Relaxed crystal structures

Cu2ZnSiSe4 (I-4), relaxed in PBE:
{"group": "I-4", "cell": {"a": 5.618, "c": 11.062}, "sites": [["Cu", "2a", 0, 0, 0], ["Cu", "2c", 0, 0.5, 0.25], ["Zn", "2d", 0, 0.5, 0.75], ["Si", "2b", 0, 0, 0.5], ["Se", "8g", 0.2542, 0.2633, 0.1209]]}

BaCu2Se2 (Pnma), relaxed in PBE:
{"group": "Pnma", "cell": {"a": 9.641, "b": 4.226, "c": 10.84}, "sites": [["Ba", "4c", 0.2429, 0.25, 0.3226], ["Cu", "4c", 0.0564, 0.25, 0.612], ["Cu", "4c", 0.0785, 0.25, 0.0426], ["Se", "4c", 0.4773, 0.25, 0.6696], ["Se", "4c", 0.3408, 0.25, 0.0385]]}

LaCuTeSe (P21/c), relaxed in PBE:
{"group": "P2_1/c", "cell": {"a": 6.684, "b": 7.939, "c": 7.664, "beta": 94.58}, "sites": [["La", "4e", 0.3414, 0.0334, 0.2184], ["Cu", "4e", 0.0549, 0.6575, 0.0431], ["Te", "4e", 0.121, 0.3941, 0.2761], ["Se", "4e", 0.5937, 0.2733, -0.0003]]}

SmCuTeSe (P21/c), relaxed in PBE:
{"group": "P2_1/c", "cell": {"a": 6.534, "b": 7.725, "c": 7.62, "beta": 93.41}, "sites": [["Sm", "4e", 0.3406, 0.0289, 0.22], ["Cu", "4e", 0.0573, 0.6582, 0.0394], ["Te", "4e", 0.1233, 0.3944, 0.2764], ["Se", "4e", 0.5821, 0.2733, -0.0014]]}

KCuZnSe2 (I-4m2), relaxed in PBE:
{"group": "I-4m2", "cell": {"a": 4.05, "c": 14.115}, "sites": [["K", "2a", 0, 0, 0], ["Cu", "2c", 0, 0.5, 0.25], ["Zn", "2d", 0, 0.5, 0.75], ["Se", "4e", 0, 0, 0.358]]}

Cu2CrSe4 (I-42m), relaxed in PBE:
{"group": "I-42m", "cell": {"a": 5.456, "c": 11.496}, "sites": [["Cr", "2a", 0, 0, 0], ["Cu", "4c", 0, 0.5, 0], ["Se", "8i", 0.2329, 0.2329, 0.1223]]}
